Relaxed structures: P-3m1 Ta2C(0001) on Cmcm ScGe(001)

5 cells of Ta2C(0001) on 2 of ScGe(001), with [1-100] along [1-10]; the film is strained by +1.3% and −4.5% in the plane and +1.3% along its normal. The learned potential PET-MAD placed the film on the substrate, for up to three pairs of terminations. DFT then relaxed up to 6 Å on each side of the interface, with the rest of the substrate held and the rest of the film rigid, and the same atoms of each slab alone.

The interface (15 C, 14 Ge, 14 Sc and 30 Ta atoms), relaxed in r2SCAN+rVV10:
73
Lattice="-2.0044 5.0322 0 -6.0131 -5.0322 0 0 0 40.32" pbc="T T F"
Ge -6.008 -0.603 7.021
Ge -1.999 -0.603 7.021
Sc -6.009 -3.626 7.194
Sc -4.004 1.406 7.194
Sc -4.007 -1.298 8.975
Ge -6.011 0.945 9.019
Ge -2.002 0.945 9.019
Sc -2.002 3.734 8.975
Sc -6.01 -3.628 10.917
Ge -6.012 -0.882 10.906
Ge -2.003 -0.882 10.906
Sc -4.006 1.404 10.917
Sc -4.009 -1.374 12.776
Ge -6.013 0.902 12.776
Ge -2.004 0.902 12.776
Sc -2.004 3.658 12.776
Sc -6.009 -3.673 14.663
Ge -6.016 -0.927 14.677
Ge -2.002 -0.936 14.662
Sc -4.023 1.353 14.665
Ge -2 0.898 16.448
Sc -3.995 -1.367 16.585
Ge -6.056 0.888 16.562
Sc -2.024 3.651 16.602
Sc -6.135 -3.553 18.334
Sc -3.919 1.274 18.289
Ge -5.97 -0.625 18.644
Ge -2 -0.987 18.695
Ta -4.115 -0.754 20.72
Ta -6.935 -1.773 20.813
Ta -6.473 1.225 20.806
Ta -1.339 0.299 20.863
Ta -3.705 2.319 20.918
C -5.192 -2.107 22.045
C -2.398 -1.077 22.118
C -7.585 -0.091 22.066
C -4.771 0.898 22.091
C -1.985 1.936 22.136
Ta -6.25 -3.462 23.335
Ta -3.471 -2.455 23.343
Ta -5.857 -0.451 23.331
Ta -3.064 0.56 23.356
Ta -2.643 3.598 23.372
Ta -6.948 -1.852 25.799
Ta -4.142 -0.846 25.799
Ta -1.335 0.161 25.799
Ta -6.547 1.167 25.799
Ta -3.741 2.173 25.799
C -5.214 -2.192 27.075
C -2.407 -1.186 27.075
C -7.619 -0.18 27.075
C -4.813 0.827 27.075
C -2.007 1.833 27.075
Ta -6.286 -3.539 28.35
Ta -3.48 -2.532 28.35
Ta -5.885 -0.519 28.35
Ta -3.079 0.487 28.35
Ta -2.678 3.506 28.35
Ta -6.963 -1.912 30.777
Ta -4.157 -0.905 30.777
Ta -1.351 0.101 30.777
Ta -6.563 1.108 30.777
Ta -3.756 2.114 30.777
C -5.23 -2.257 32.057
C -2.424 -1.251 32.057
C -7.635 -0.244 32.057
C -4.829 0.762 32.057
C -2.023 1.768 32.057
Ta -6.3 -3.6 33.347
Ta -3.494 -2.593 33.347
Ta -5.899 -0.58 33.347
Ta -3.093 0.426 33.347
Ta -2.692 3.446 33.347

The strained slab of P-3m1 Ta2C(0001) alone (15 C and 30 Ta atoms), relaxed in r2SCAN+rVV10:
45
Lattice="-2.0044 5.0322 0 -6.0131 -5.0322 0 0 0 25.6" pbc="T T F"
Ta -4.508 -3.762 6.572
Ta -6.913 -1.75 6.572
Ta -4.107 -0.743 6.572
Ta -1.301 0.263 6.572
Ta -3.706 2.276 6.572
C -5.173 -2.098 7.81
C -2.367 -1.092 7.81
C -7.578 -0.085 7.81
C -4.772 0.921 7.81
C -1.966 1.928 7.81
Ta -6.241 -3.458 9.063
Ta -3.435 -2.451 9.063
Ta -5.84 -0.438 9.063
Ta -3.034 0.568 9.063
Ta -2.634 3.587 9.063
Ta -6.95 -1.855 11.524
Ta -4.144 -0.849 11.524
Ta -1.338 0.158 11.524
Ta -6.55 1.164 11.524
Ta -3.743 2.171 11.524
C -5.216 -2.195 12.8
C -2.41 -1.189 12.8
C -7.622 -0.183 12.8
C -4.815 0.824 12.8
C -2.009 1.83 12.8
Ta -6.289 -3.542 14.076
Ta -3.483 -2.535 14.076
Ta -5.888 -0.522 14.076
Ta -3.082 0.484 14.076
Ta -2.681 3.504 14.076
Ta -6.966 -1.915 16.502
Ta -4.16 -0.908 16.502
Ta -1.354 0.098 16.502
Ta -6.565 1.105 16.502
Ta -3.759 2.111 16.502
C -5.233 -2.26 17.782
C -2.427 -1.254 17.782
C -7.638 -0.247 17.782
C -4.832 0.759 17.782
C -2.026 1.766 17.782
Ta -6.303 -3.602 19.072
Ta -3.497 -2.596 19.072
Ta -5.902 -0.583 19.072
Ta -3.096 0.423 19.072
Ta -2.695 3.443 19.072
